Relaxed point defects in In2GaAs3 (I-4m2)

Each is one defect in a periodic cell, named by the atoms that it adds and removes. Nearby atoms may have rearranged, and its site needn't be the most stable one. Unless it was free, the lattice is the bulk crystal's, which may come from another functional.

One As vacancy (As26Ga9In18, charge -3), loosely relaxed in r2SCAN:
53
Lattice="12.6224 0 0 0 12.6224 0 6.3112 6.3112 8.9835" pbc="T T T"
Ga 4.192 4.208 0.01
Ga 12.623 4.259 0.014
Ga 0.055 12.633 0.021
As 2.099 4.22 1.34
As 6.338 8.397 1.349
As 6.308 12.614 1.335
As 10.534 12.59 1.305
As 10.567 4.063 1.43
As 6.315 4.176 1.362
As 10.56 8.366 1.365
As 2.121 8.492 1.373
As 2.101 12.806 1.434
In 10.562 6.233 2.926
In 2.046 6.335 2.903
In 6.304 6.291 2.938
In 6.311 10.51 2.922
In 10.563 10.504 2.914
In 14.651 10.637 2.928
In 6.319 14.689 2.979
In 14.172 2.306 3.208
In 11.085 14.415 3.163
As 4.093 14.726 4.428
As 8.594 14.699 4.392
As 12.62 6.197 4.55
As 4.183 6.289 4.489
As 8.429 6.293 4.494
As 4.188 10.535 4.483
As 8.428 10.533 4.489
As 12.594 10.698 4.583
In 12.312 13.186 5.815
In 12.825 16.275 5.767
In 12.585 8.424 5.997
In 16.811 8.409 6.039
In 8.531 16.756 6.047
In 8.406 8.416 6.054
In 8.399 12.669 6.063
In 16.752 12.668 6.05
In 16.853 16.774 6.075
As 14.582 12.674 7.547
As 10.701 16.828 7.541
As 6.293 8.444 7.628
As 10.51 8.413 7.64
As 14.694 8.422 7.613
As 6.262 12.664 7.614
As 6.388 16.849 7.604
As 14.737 16.827 7.637
As 10.485 12.639 7.672
Ga 14.725 6.299 8.965
Ga 14.721 10.518 8.978
Ga 14.777 14.729 8.965
Ga 6.347 14.764 8.98
Ga 10.527 14.783 8.956
Ga 10.461 18.877 8.978

One As vacancy (As26Ga9In18, charge +1), relaxed in r2SCAN:
53
Lattice="12.6224 0 0 0 12.6224 0 6.3112 6.3112 8.9835" pbc="T T T"
Ga 4.211 0.019 0.009
Ga 8.417 0.047 0.029
Ga 4.214 8.391 0.025
Ga 8.435 8.395 0.02
As 2.093 4.233 1.31
As 2.094 8.392 1.342
As 6.327 8.405 1.347
As 2.074 12.56 1.315
As 6.313 12.606 1.349
As 6.316 4.202 1.353
As 10.552 4.157 1.376
As 10.534 8.39 1.354
As 10.551 12.635 1.377
In 2.146 2.073 2.801
In 6.319 2.086 2.915
In 2.126 6.301 2.928
In 6.321 6.307 2.925
In 10.489 6.278 2.914
In 2.082 10.477 2.936
In 6.317 10.497 2.931
In 10.519 10.5 2.914
In 10.793 14.683 3.069
As 8.5 14.716 4.449
As 4.219 6.323 4.488
As 8.413 6.308 4.5
As 12.622 6.286 4.468
As 4.204 10.519 4.475
As 8.42 10.524 4.487
As 12.612 10.575 4.503
As 4.16 14.723 4.492
In 12.584 12.824 5.916
In 8.39 8.421 6.044
In 8.401 12.634 6.049
In 8.377 16.799 6.027
In 16.824 16.843 6.036
In 12.601 8.425 6.065
In 16.827 8.426 6.051
In 16.803 12.602 6.055
In 12.595 16.993 6.243
As 6.3 8.431 7.63
As 10.498 8.417 7.63
As 14.72 8.42 7.622
As 6.293 12.641 7.613
As 10.528 12.653 7.601
As 14.683 12.653 7.598
As 6.292 16.822 7.623
As 10.443 16.814 7.677
As 14.768 16.83 7.674
Ga 18.908 6.313 8.95
Ga 6.291 10.545 8.954
Ga 10.557 10.515 8.959
Ga 14.702 10.494 8.98
Ga 6.305 14.722 8.973

One As vacancy (As26Ga9In18, charge -1), loosely relaxed in r2SCAN:
53
Lattice="12.6224 0 0 0 12.6224 0 6.3112 6.3112 8.9835" pbc="T T T"
Ga 4.206 4.204 0.004
Ga 4.176 8.451 0.079
Ga 8.507 8.454 0.085
As 2.078 4.197 1.311
As 10.575 4.241 1.295
As 2.102 12.612 1.295
As 10.567 12.602 1.287
As 6.313 4.197 1.36
As 2.072 8.415 1.425
As 6.341 8.405 1.372
As 10.61 8.429 1.434
As 6.322 12.615 1.351
In 11.029 2.091 2.827
In 14.14 2.052 2.868
In 6.303 6.303 2.946
In 14.66 6.255 2.948
In 6.316 10.509 2.937
In 6.276 2.085 2.951
In 10.563 6.277 2.965
In 10.591 10.574 2.971
In 14.658 10.564 2.954
As 8.662 14.734 4.336
As 3.961 14.72 4.379
As 4.184 6.289 4.49
As 8.424 6.3 4.494
As 4.195 10.529 4.484
As 8.438 10.543 4.489
As 12.614 6.063 4.599
As 12.631 10.766 4.64
In 8.403 8.42 6.04
In 12.601 8.38 6.023
In 16.82 8.409 6.033
In 8.471 12.697 6.007
In 16.796 12.668 6.012
In 8.461 16.761 6.021
In 16.774 16.765 6.032
In 12.609 13.131 6.149
In 12.57 16.242 6.106
As 6.326 12.715 7.543
As 6.3 8.444 7.607
As 10.51 8.427 7.624
As 14.712 8.42 7.614
As 6.313 16.797 7.55
As 10.498 12.673 7.692
As 14.759 12.682 7.682
As 10.509 16.831 7.68
As 14.712 16.809 7.665
Ga 6.343 6.278 8.899
Ga 6.346 10.612 8.891
Ga 10.524 6.318 8.98
Ga 14.722 6.316 8.971
Ga 14.708 10.504 8.979
Ga 6.339 14.755 8.98

One As vacancy (As26Ga9In18, charge -2, atomic moments summing to 0.6 μB), loosely relaxed in r2SCAN:
53
Lattice="12.6224 0 0 0 12.6224 0 6.3112 6.3112 8.9835" pbc="T T T"
Ga 4.201 4.194 0.016
Ga 8.487 8.436 0.038
Ga 4.195 8.46 0.025
As 2.085 4.207 1.327
As 10.563 4.167 1.347
As 6.313 12.614 1.346
As 10.541 12.588 1.28
As 6.315 4.179 1.37
As 6.338 8.4 1.362
As 10.586 8.404 1.399
As 2.098 8.456 1.401
As 2.1 12.723 1.368
In 6.3 6.295 2.943
In 10.559 6.263 2.944
In 14.66 6.295 2.924
In 6.31 10.509 2.931
In 10.575 10.547 2.942
In 14.652 10.606 2.937
In 11.038 14.6 2.934
In 6.308 14.693 2.975
In 14.143 2.188 3.057
As 4.031 14.717 4.404
As 8.642 14.715 4.37
As 4.179 6.285 4.488
As 8.425 6.292 4.493
As 4.186 10.53 4.482
As 8.432 10.536 4.487
As 12.613 6.135 4.573
As 12.61 10.747 4.607
In 12.705 16.248 5.921
In 8.403 8.415 6.045
In 12.588 8.413 6.001
In 16.813 8.406 6.034
In 8.441 12.679 6.034
In 16.783 12.663 6.033
In 12.495 13.143 6.044
In 8.5 16.758 6.039
In 16.812 16.765 6.053
As 6.295 8.443 7.614
As 10.509 8.417 7.629
As 14.697 8.422 7.606
As 6.3 12.69 7.58
As 14.687 12.67 7.629
As 6.351 16.824 7.577
As 10.618 16.828 7.608
As 10.482 12.646 7.696
As 14.724 16.814 7.65
Ga 6.331 10.591 8.94
Ga 6.355 6.301 8.951
Ga 14.714 6.309 8.959
Ga 14.709 10.505 8.98
Ga 6.345 14.761 8.981
Ga 10.494 18.91 8.98

One As vacancy (As26Ga9In18, charge -4, atomic moments summing to 0.6 μB), loosely relaxed in r2SCAN:
53
Lattice="12.6224 0 0 0 12.6224 0 6.3112 6.3112 8.9835" pbc="T T T"
Ga 4.169 4.229 0.003
Ga 0.014 4.26 0.018
Ga 12.653 12.638 0.06
As 6.335 8.395 1.346
As 6.301 12.61 1.327
As 2.089 4.147 1.376
As 10.545 4.122 1.379
As 6.305 4.16 1.355
As 10.563 8.424 1.358
As 2.142 8.47 1.359
As 10.524 12.677 1.368
As 2.096 12.795 1.453
In 2.041 6.305 2.888
In 6.298 6.279 2.928
In 10.566 6.276 2.899
In 6.298 10.513 2.921
In 10.567 10.556 2.92
In 14.652 10.612 2.926
In 6.304 14.679 2.991
In 11.059 14.609 3.212
In 14.133 14.822 3.317
As 4.11 14.716 4.447
As 8.557 14.706 4.396
As 12.612 6.214 4.529
As 4.179 6.284 4.489
As 8.431 6.291 4.479
As 4.185 10.536 4.498
As 8.423 10.528 4.489
As 12.601 10.662 4.58
In 12.718 16.238 5.66
In 12.504 13.165 5.762
In 12.573 8.409 5.985
In 16.794 8.404 6.049
In 8.509 16.757 6.05
In 8.407 8.403 6.057
In 8.451 12.672 6.057
In 16.794 12.671 6.078
In 16.823 16.768 6.088
As 10.691 16.824 7.524
As 6.289 8.438 7.631
As 10.505 8.407 7.649
As 14.676 8.409 7.622
As 10.573 12.63 7.609
As 6.319 12.667 7.62
As 14.639 12.651 7.597
As 14.665 16.816 7.601
As 6.366 16.871 7.616
Ga 10.533 14.758 8.917
Ga 14.731 10.526 8.979
Ga 14.779 14.741 8.96
Ga 6.357 14.774 8.979
Ga 10.442 18.86 8.98
Ga 14.746 18.895 8.973

One Ga vacancy (As27Ga8In18, charge -3), relaxed in r2SCAN:
53
Lattice="12.6224 0 0 0 12.6224 0 6.3112 6.3112 8.9835" pbc="T T T"
Ga 4.209 8.438 0.008
Ga 4.227 12.616 0.113
Ga 8.514 12.621 0.068
As 10.739 12.557 1.103
As 2.046 12.564 1.174
As 2.092 4.179 1.324
As 10.534 4.187 1.34
As 6.327 4.206 1.357
As 2.101 8.393 1.354
As 6.328 8.402 1.363
As 10.53 8.385 1.363
As 6.384 12.614 1.35
In 10.492 10.605 2.826
In 2.136 14.583 2.809
In 10.496 14.556 2.787
In 2.104 6.269 2.928
In 2.149 10.59 2.85
In 6.335 2.082 2.956
In 6.291 6.299 2.98
In 10.444 6.271 2.951
In 6.338 10.522 2.952
As 12.627 10.496 4.425
As 12.628 14.692 4.398
As 12.597 6.287 4.49
As 4.206 10.521 4.49
As 8.459 10.502 4.503
As 4.193 14.774 4.479
As 8.471 14.781 4.49
As 4.183 6.319 4.556
As 8.38 6.316 4.583
In 8.393 12.645 6.025
In 12.61 12.603 6
In 16.834 12.652 6.029
In 12.582 16.756 6.031
In 12.578 8.417 6.053
In 16.899 8.463 6.13
In 8.27 8.446 6.173
In 8.245 16.805 6.193
In 16.916 16.807 6.156
As 14.703 8.413 7.628
As 10.517 12.639 7.624
As 14.713 12.64 7.617
As 6.303 12.697 7.632
As 10.498 16.846 7.641
As 14.696 16.842 7.619
As 10.489 8.403 7.658
As 6.25 8.358 7.808
As 6.246 17.053 7.878
Ga 6.304 10.539 8.868
Ga 6.31 14.827 8.914
Ga 10.521 10.522 8.982
Ga 14.749 10.521 8.973
Ga 14.75 14.75 8.982

One Ga vacancy (As27Ga8In18, charge -2, atomic moments summing to 0.6 μB), relaxed in r2SCAN:
53
Lattice="12.6224 0 0 0 12.6224 0 6.3112 6.3112 8.9835" pbc="T T T"
Ga 4.216 8.436 0
Ga 4.245 12.618 0.062
Ga 8.509 12.613 0.072
As 10.748 12.577 1.097
As 2.107 12.578 1.239
As 2.102 4.191 1.336
As 2.103 8.38 1.337
As 6.326 4.201 1.358
As 10.529 4.191 1.353
As 6.329 8.395 1.355
As 10.532 8.392 1.36
As 6.375 12.614 1.354
In 10.488 10.609 2.815
In 10.486 14.557 2.793
In 2.124 2.003 2.85
In 2.1 6.275 2.939
In 2.103 10.525 2.87
In 6.331 10.509 2.937
In 6.335 2.081 2.956
In 6.299 6.297 2.97
In 10.449 6.28 2.951
As 12.605 10.506 4.435
As 12.612 14.695 4.409
As 4.195 6.295 4.547
As 12.598 6.288 4.491
As 4.207 10.52 4.491
As 8.449 10.516 4.489
As 4.204 14.763 4.492
As 8.466 14.777 4.49
As 8.382 6.301 4.572
In 12.584 8.412 6.043
In 8.392 12.646 6.025
In 12.608 12.611 6.011
In 16.821 12.644 6.044
In 12.591 16.761 6.031
In 8.312 8.436 6.131
In 16.835 8.417 6.111
In 8.246 16.797 6.188
In 16.92 16.801 6.167
As 10.5 8.415 7.646
As 14.69 8.415 7.644
As 10.512 12.637 7.623
As 14.707 12.64 7.626
As 6.303 12.687 7.628
As 10.501 16.84 7.628
As 14.703 16.843 7.621
As 6.265 8.419 7.743
As 6.266 17.06 7.884
Ga 6.306 10.557 8.918
Ga 6.302 14.822 8.909
Ga 10.525 10.526 8.983
Ga 14.747 10.528 8.981
Ga 14.752 14.751 8.982

One In vacancy (As27Ga9In17, charge -3), relaxed in r2SCAN:
53
Lattice="12.6224 0 0 0 12.6224 0 6.3112 6.3112 8.9835" pbc="T T T"
Ga 12.628 0.02 0.025
Ga 0.032 8.413 0.023
As 2.156 4.206 1.318
As 6.328 4.168 1.326
As 10.557 4.205 1.35
As 6.33 8.393 1.314
As 2.147 8.453 1.348
As 6.302 12.589 1.335
As 10.557 8.462 1.379
As 2.105 12.609 1.375
As 10.51 12.612 1.36
In 6.273 2.075 2.938
In 2.075 6.318 2.895
In 6.309 6.284 2.895
In 10.567 6.323 2.922
In 6.261 10.47 2.931
In 10.626 2.115 2.968
In 14.58 2.128 2.962
In 10.649 10.534 3.039
In 14.525 10.508 3.04
As 4.202 6.309 4.487
As 8.427 6.31 4.48
As 12.643 6.35 4.537
As 4.147 10.543 4.497
As 8.406 10.539 4.469
As 4.147 14.689 4.488
As 8.425 14.693 4.465
As 12.601 14.442 4.62
As 12.578 10.92 4.78
In 12.608 16.701 5.932
In 12.604 8.583 5.981
In 8.417 16.797 6.044
In 8.422 8.435 6.05
In 16.79 8.429 6.063
In 8.537 12.613 6.125
In 16.794 16.801 6.055
In 16.691 12.614 6.164
As 10.835 12.6 7.385
As 14.474 12.616 7.544
As 6.304 8.441 7.636
As 10.529 8.429 7.64
As 6.322 12.653 7.599
As 6.301 16.845 7.634
As 10.538 16.801 7.611
As 14.68 16.796 7.628
As 14.686 8.448 7.651
Ga 10.554 10.632 8.88
Ga 10.539 14.598 8.877
Ga 14.781 14.626 8.948
Ga 14.73 6.302 8.954
Ga 6.349 10.573 8.982
Ga 14.773 10.626 8.951
Ga 10.497 18.915 8.96

One In vacancy (As27Ga9In17, charge -2, atomic moments summing to 0.6 μB), relaxed in r2SCAN:
53
Lattice="12.6224 0 0 0 12.6224 0 6.3112 6.3112 8.9835" pbc="T T T"
Ga 12.63 0.015 0.021
Ga 0.026 8.413 0.023
As 2.145 4.212 1.316
As 6.299 4.168 1.34
As 10.541 4.215 1.34
As 6.313 8.398 1.329
As 2.14 8.454 1.349
As 6.299 12.588 1.336
As 10.554 8.456 1.383
As 2.11 12.599 1.365
As 10.512 12.598 1.355
In 6.283 2.063 2.937
In 10.573 2.088 2.948
In 14.612 2.115 2.935
In 2.074 6.321 2.893
In 6.308 6.287 2.905
In 10.548 6.322 2.931
In 6.272 10.476 2.937
In 10.656 10.529 3.049
In 14.52 10.507 3.033
As 4.197 6.307 4.483
As 8.42 6.312 4.49
As 12.637 6.353 4.524
As 4.148 10.527 4.482
As 8.418 10.541 4.474
As 4.16 14.701 4.479
As 8.423 14.693 4.482
As 12.606 14.505 4.575
As 12.596 10.947 4.784
In 12.592 8.586 5.969
In 12.6 16.726 5.96
In 8.425 8.437 6.053
In 16.798 8.422 6.057
In 8.549 12.604 6.128
In 16.737 12.607 6.109
In 8.416 16.803 6.051
In 16.802 16.806 6.053
As 10.865 12.609 7.392
As 6.305 8.432 7.631
As 10.533 8.431 7.637
As 14.682 8.427 7.628
As 6.331 12.648 7.607
As 14.582 12.623 7.603
As 6.3 16.842 7.635
As 10.532 16.799 7.62
As 14.686 16.813 7.624
Ga 10.537 10.63 8.871
Ga 10.528 14.596 8.884
Ga 10.498 6.291 8.955
Ga 14.716 10.549 8.969
Ga 6.341 10.555 8.975
Ga 14.754 14.682 8.981
Ga 14.716 18.92 8.966

One interstitial As atom (As28Ga9In18, charge +1), loosely relaxed in r2SCAN:
55
Lattice="12.6224 0 0 0 12.6224 0 6.3112 6.3112 8.9835" pbc="T T T"
Ga 7.689 0.556 0.038
Ga 0.007 4.169 0.004
Ga 4.185 4.234 0.012
Ga 0.049 8.358 0.009
Ga 4.218 8.427 0.013
Ga 8.388 4.263 0.055
As 8.932 11.411 0.887
As 10.521 4.097 1.334
As 6.362 8.391 1.291
As 2.093 4.167 1.364
As 6.283 4.213 1.362
As 10.591 8.305 1.361
As 2.133 8.365 1.366
As 2.007 12.6 1.416
As 5.814 12.719 1.412
As 11.025 12.403 1.52
In 6.41 10.527 2.804
In 10.543 6.187 2.92
In 2.101 6.262 2.943
In 6.328 6.326 2.918
In 2.174 10.454 2.939
In 10.536 14.621 2.924
In 14.672 2.095 2.978
In 6.208 2.161 2.994
In 10.76 10.281 3.101
As 4.32 10.467 4.449
As 8.49 10.518 4.427
As 8.396 14.627 4.431
As 4.221 6.281 4.482
As 8.432 6.282 4.472
As 12.631 6.305 4.521
As 12.794 10.494 4.631
As 4.136 14.698 4.566
As 12.601 14.771 4.589
In 8.35 8.427 5.981
In 16.83 8.37 6.036
In 8.452 16.749 5.964
In 12.521 8.393 6.09
In 16.843 12.536 6.05
In 8.407 12.559 6.063
In 12.603 12.64 6.112
In 4.304 16.823 6.051
In 12.564 16.9 6.16
As 6.294 8.387 7.614
As 10.402 8.472 7.616
As 14.663 8.598 7.567
As 6.313 12.574 7.64
As 14.744 12.571 7.626
As 14.839 16.707 7.645
As 6.394 16.752 7.601
As 10.494 12.641 7.657
As 10.447 16.864 7.678
Ga 6.456 6.252 8.846
Ga 10.22 6.395 8.938
Ga 14.803 14.602 8.963

One interstitial As atom (As28Ga9In18, charge +3), relaxed in r2SCAN:
55
Lattice="12.6224 0 0 0 12.6224 0 6.3112 6.3112 8.9835" pbc="T T T"
Ga 0.054 4.218 0.009
Ga 8.405 4.223 0.012
Ga 0.141 8.314 0.014
Ga 8.311 8.305 0
As 10.488 10.501 0.004
As 2.14 4.193 1.33
As 6.323 4.198 1.339
As 10.545 4.179 1.309
As 10.536 12.653 1.322
As 2.176 8.392 1.367
As 6.283 8.408 1.363
As 10.556 8.38 1.368
As 2.161 12.599 1.358
As 6.288 12.602 1.353
In 2.112 2.098 2.884
In 6.293 2.099 2.887
In 2.128 6.27 2.898
In 6.297 6.285 2.9
In 2.121 10.493 2.921
In 6.285 10.503 2.926
In 10.522 2.213 3.044
In 10.532 6.149 3.032
In 10.506 10.495 3.126
As 4.215 6.358 4.468
As 8.388 6.359 4.486
As 12.668 6.355 4.489
As 4.204 10.506 4.49
As 8.347 10.517 4.529
As 12.678 10.525 4.511
As 4.204 14.652 4.452
As 8.367 14.682 4.494
As 12.671 14.695 4.495
In 4.187 4.187 5.857
In 8.52 4.216 5.945
In 12.458 4.22 5.945
In 8.414 8.422 6.095
In 12.585 8.438 6.079
In 16.811 8.422 6.06
In 8.411 12.604 6.096
In 12.597 12.606 6.083
In 16.818 12.588 6.054
As 10.509 8.448 7.649
As 6.293 8.463 7.624
As 14.707 8.487 7.609
As 6.292 12.594 7.63
As 10.512 12.633 7.643
As 14.723 12.59 7.617
As 14.692 16.865 7.612
As 6.339 16.84 7.657
As 10.494 16.855 7.672
Ga 6.44 6.429 8.982
Ga 10.537 6.364 8.972
Ga 14.624 6.453 8.962
Ga 10.546 10.543 8.981
Ga 10.538 14.715 8.97

One interstitial As atom (As28Ga9In18, charge -1), loosely relaxed in r2SCAN:
55
Lattice="12.6224 0 0 0 12.6224 0 6.3112 6.3112 8.9835" pbc="T T T"
Ga 8.184 8.273 0.001
Ga 0.01 8.416 0.016
As 10.171 9.377 0.397
As 10.486 4.149 1.246
As 2.225 8.451 1.248
As 2.097 4.22 1.32
As 6.283 4.176 1.326
As 2.138 12.645 1.318
As 6.344 12.632 1.305
As 10.557 12.72 1.345
As 6.225 8.4 1.386
As 11.655 8.195 2.291
In 2.066 2.108 2.914
In 6.274 2.076 2.928
In 10.522 2.146 2.93
In 10.376 6.129 2.886
In 6.226 6.263 2.917
In 2.095 6.369 2.851
In 2.075 10.513 2.888
In 6.291 10.546 2.906
In 10.455 10.559 2.878
As 12.619 6.356 4.421
As 4.156 6.33 4.484
As 8.343 6.331 4.466
As 4.185 10.577 4.474
As 8.393 10.556 4.477
As 12.606 10.662 4.479
As 4.175 14.767 4.498
As 8.403 14.771 4.474
As 12.61 14.818 4.508
In 8.442 4.254 6.049
In 12.703 4.343 6.03
In 8.41 8.439 6.027
In 12.604 8.486 5.953
In 16.822 8.457 6.013
In 12.605 12.69 6.043
In 8.4 12.672 6.051
In 16.784 12.667 6.072
In 16.85 16.869 6.079
As 6.302 8.444 7.598
As 10.525 8.442 7.587
As 14.694 8.429 7.558
As 14.664 12.566 7.625
As 6.283 12.659 7.629
As 10.508 12.67 7.62
As 6.376 16.878 7.621
As 10.574 16.866 7.577
As 14.737 16.89 7.63
Ga 10.543 6.329 8.941
Ga 14.775 6.368 8.941
Ga 6.32 10.545 8.942
Ga 10.501 10.541 8.941
Ga 14.669 10.468 8.927
Ga 10.562 14.79 8.947
Ga 6.341 6.354 8.962

One interstitial As atom (As28Ga9In18, charge -3), loosely relaxed in r2SCAN:
55
Lattice="12.6224 0 0 0 12.6224 0 6.3112 6.3112 8.9835" pbc="T T T"
Ga 0.088 0.02 0.024
Ga 8.49 0.037 0.043
Ga 0.063 4.214 0.028
Ga 8.468 4.226 0.046
Ga 8.264 8.426 0.143
Ga 12.651 8.467 0.052
As 5.777 9.31 0.309
Ga 4.181 7.578 0.593
As 6.344 4.066 1.332
As 10.592 8.427 1.293
As 2.176 4.166 1.373
As 10.585 4.223 1.393
As 2.033 8.359 1.394
As 2.222 12.628 1.363
As 10.611 12.647 1.389
As 6.417 12.661 1.436
In 5.544 6.31 2.365
As 7.472 7.961 2.446
In 6.292 10.347 2.796
In 2.159 10.489 2.917
In 10.531 10.486 2.939
In 10.54 2.113 2.994
In 2.142 6.275 2.988
In 10.547 6.378 2.966
In 2.132 14.701 2.986
In 6.391 14.714 3.037
As 8.344 6.358 4.358
As 12.661 6.347 4.505
As 4.262 10.493 4.497
As 8.408 10.598 4.49
As 12.672 10.566 4.498
As 4.227 6.234 4.609
As 4.25 14.73 4.569
As 8.473 14.815 4.617
As 12.661 14.783 4.577
In 8.491 8.401 5.965
In 12.679 4.319 6.128
In 8.574 4.424 6.097
In 4.278 8.387 6.075
In 12.701 8.452 6.06
In 8.427 12.627 6.063
In 12.624 12.647 6.122
In 16.843 12.595 6.106
In 16.901 16.818 6.194
As 6.404 8.436 7.637
As 10.56 8.367 7.576
As 10.486 12.443 7.621
As 14.798 8.448 7.662
As 6.338 12.649 7.673
As 14.728 12.652 7.705
As 6.427 16.846 7.667
As 10.619 16.901 7.709
As 14.803 16.858 7.711
Ga 10.577 10.367 8.924
Ga 10.676 6.36 8.97

One interstitial As atom (As28Ga9In18, charge +2, atomic moments summing to 0.6 μB), loosely relaxed in r2SCAN:
55
Lattice="12.6224 0 0 0 12.6224 0 6.3112 6.3112 8.9835" pbc="T T T"
Ga 8.35 0.113 0.017
Ga 8.421 4.233 0.018
As 10.331 10.37 0.03
As 2.137 4.2 1.324
As 6.331 4.199 1.344
As 10.555 4.214 1.322
As 2.166 8.411 1.335
As 2.145 12.597 1.331
As 10.556 8.337 1.399
As 6.282 8.407 1.374
As 6.301 12.616 1.369
As 10.54 12.624 1.376
In 2.128 2.09 2.87
In 6.331 2.105 2.92
In 2.132 6.296 2.872
In 6.314 6.283 2.913
In 2.12 10.503 2.912
In 6.3 10.512 2.935
In 10.532 2.172 2.967
In 10.521 6.132 3.08
In 10.519 10.499 3.113
As 4.213 14.675 4.446
As 8.387 6.348 4.521
As 4.209 6.364 4.455
As 12.682 6.367 4.487
As 4.206 10.513 4.488
As 8.366 10.521 4.535
As 12.686 10.516 4.525
As 8.42 14.734 4.494
As 12.67 14.694 4.458
In 4.19 4.202 5.879
In 12.449 4.208 5.897
In 16.831 12.606 6.043
In 8.466 16.843 6.035
In 8.406 8.431 6.104
In 12.611 8.438 6.106
In 16.82 8.424 6.061
In 8.42 12.639 6.061
In 12.599 12.62 6.067
As 6.291 8.451 7.644
As 14.728 8.475 7.639
As 6.309 12.609 7.612
As 10.515 12.64 7.635
As 14.724 12.588 7.604
As 6.297 16.845 7.613
As 14.65 16.861 7.58
As 10.514 8.444 7.653
As 10.531 16.862 7.654
Ga 6.379 6.375 8.98
Ga 10.547 6.352 8.981
Ga 6.357 10.541 8.978
Ga 10.55 10.546 8.98
Ga 14.612 14.609 8.981
Ga 6.422 14.663 8.962
Ga 10.548 14.731 8.961

One interstitial As atom (As28Ga9In18, charge -2, atomic moments summing to 0.5 μB), loosely relaxed in r2SCAN:
55
Lattice="12.6224 0 0 0 12.6224 0 6.3112 6.3112 8.9835" pbc="T T T"
Ga 8.499 0.046 0.04
Ga 0.046 4.186 0.023
Ga 8.471 4.23 0.036
Ga 0.076 8.436 0.036
Ga 0.083 12.609 0.026
Ga 8.354 8.461 0.084
As 5.832 9.348 0.33
Ga 4.217 7.66 0.538
As 6.329 4.068 1.316
As 10.637 8.432 1.289
As 2.144 4.14 1.387
As 10.571 4.2 1.391
As 2.068 8.319 1.432
As 2.215 12.602 1.359
As 10.607 12.636 1.387
As 6.413 12.703 1.41
As 7.507 8.086 2.394
In 5.723 6.298 2.493
In 6.3 10.455 2.83
In 10.489 6.363 2.93
In 2.17 10.481 2.928
In 10.547 10.487 2.946
In 14.653 6.228 3.014
In 2.112 14.665 2.988
In 6.393 14.729 3.049
In 10.532 14.716 2.998
As 8.291 6.344 4.347
As 12.57 6.347 4.527
As 4.269 10.512 4.505
As 8.432 10.614 4.511
As 12.682 10.564 4.503
As 4.155 6.255 4.568
As 4.241 14.721 4.552
As 8.474 14.805 4.626
As 12.648 14.764 4.581
In 8.45 8.4 5.961
In 8.578 4.418 6.089
In 4.27 8.399 6.066
In 12.693 8.461 6.065
In 8.437 12.636 6.098
In 12.635 12.638 6.134
In 16.852 12.61 6.112
In 12.661 16.918 6.118
In 16.923 16.81 6.15
As 6.382 8.404 7.639
As 10.538 8.361 7.561
As 14.792 8.449 7.655
As 10.507 12.419 7.663
As 6.342 12.625 7.682
As 14.74 12.662 7.706
As 6.434 16.824 7.656
As 10.611 16.887 7.719
As 14.814 16.891 7.67
Ga 10.655 6.359 8.962
Ga 10.538 10.337 8.952

One interstitial Ga atom (As27Ga10In18, charge +3), relaxed in r2SCAN:
55
Lattice="12.6224 0 0 0 12.6224 0 6.3112 6.3112 8.9835" pbc="T T T"
Ga 0.051 4.227 0.013
Ga 8.411 4.221 0.014
Ga 8.33 8.312 0.008
Ga 10.494 10.494 0.016
As 2.139 4.202 1.335
As 6.323 4.2 1.334
As 10.545 4.179 1.321
As 10.542 8.387 1.348
As 10.54 12.626 1.32
As 2.155 8.404 1.355
As 6.289 8.412 1.365
As 2.159 12.613 1.352
As 6.293 12.606 1.359
In 2.122 2.106 2.888
In 6.291 2.106 2.886
In 2.116 6.286 2.902
In 6.29 6.284 2.896
In 2.115 10.505 2.909
In 6.275 10.507 2.925
In 10.52 2.187 3.043
In 10.518 6.17 3.028
In 10.499 10.49 3.107
As 12.661 6.334 4.498
As 4.21 6.359 4.47
As 8.374 6.356 4.492
As 4.192 10.501 4.487
As 8.343 10.525 4.517
As 12.668 10.52 4.499
As 4.212 14.655 4.462
As 8.364 14.678 4.495
As 12.677 14.68 4.496
In 4.187 4.194 5.867
In 8.508 4.204 5.956
In 12.496 4.192 5.968
In 16.816 12.584 6.049
In 8.421 8.432 6.087
In 12.598 8.428 6.071
In 16.818 8.422 6.065
In 8.418 12.603 6.097
In 12.6 12.592 6.086
As 6.304 8.473 7.621
As 10.517 8.45 7.641
As 14.715 8.475 7.618
As 6.291 12.601 7.618
As 10.515 12.633 7.646
As 14.727 12.593 7.619
As 6.299 16.857 7.646
As 14.728 16.851 7.646
As 10.504 16.851 7.668
Ga 6.431 6.435 8.977
Ga 10.541 6.365 8.966
Ga 14.642 6.441 8.979
Ga 10.542 10.54 8.98
Ga 6.432 14.644 8.972
Ga 10.536 14.717 8.973

One interstitial In atom (As27Ga9In19, charge +3), loosely relaxed in r2SCAN:
55
Lattice="12.6224 0 0 0 12.6224 0 6.3112 6.3112 8.9835" pbc="T T T"
Ga 0.125 0.123 0
Ga 8.323 0.13 0.008
Ga 0.051 4.226 0.018
Ga 8.412 4.221 0.015
Ga 8.31 8.303 -0.001
In 10.51 10.517 0.007
As 2.14 4.203 1.333
As 6.325 4.2 1.335
As 10.543 4.194 1.323
As 10.537 8.325 1.386
As 2.159 8.403 1.354
As 6.281 8.408 1.367
As 2.163 12.607 1.353
As 6.287 12.603 1.364
As 10.548 12.706 1.405
In 2.119 2.104 2.881
In 6.292 2.106 2.884
In 2.111 6.287 2.898
In 6.285 6.283 2.898
In 2.117 10.502 2.913
In 6.279 10.502 2.929
In 10.511 6.161 3.043
In 10.517 2.233 3.063
In 10.507 10.489 3.137
As 12.657 6.343 4.49
As 4.203 6.362 4.466
As 8.371 6.362 4.491
As 4.196 10.5 4.489
As 8.343 10.518 4.528
As 12.681 10.513 4.514
As 4.208 14.648 4.45
As 8.363 14.676 4.493
As 12.677 14.681 4.492
In 4.18 4.187 5.845
In 8.543 4.207 5.927
In 12.472 4.198 5.94
In 16.817 12.584 6.049
In 8.42 8.429 6.097
In 12.601 8.421 6.082
In 16.819 8.422 6.066
In 8.419 12.6 6.098
In 12.597 12.595 6.084
As 10.518 8.449 7.646
As 6.3 8.471 7.627
As 14.719 8.47 7.624
As 6.293 12.594 7.617
As 10.514 12.633 7.646
As 14.723 12.587 7.613
As 14.642 16.845 7.591
As 6.386 16.851 7.576
As 10.508 16.852 7.661
Ga 10.541 6.361 8.964
Ga 10.545 10.542 8.981
Ga 6.442 14.636 8.965
Ga 10.536 14.72 8.968
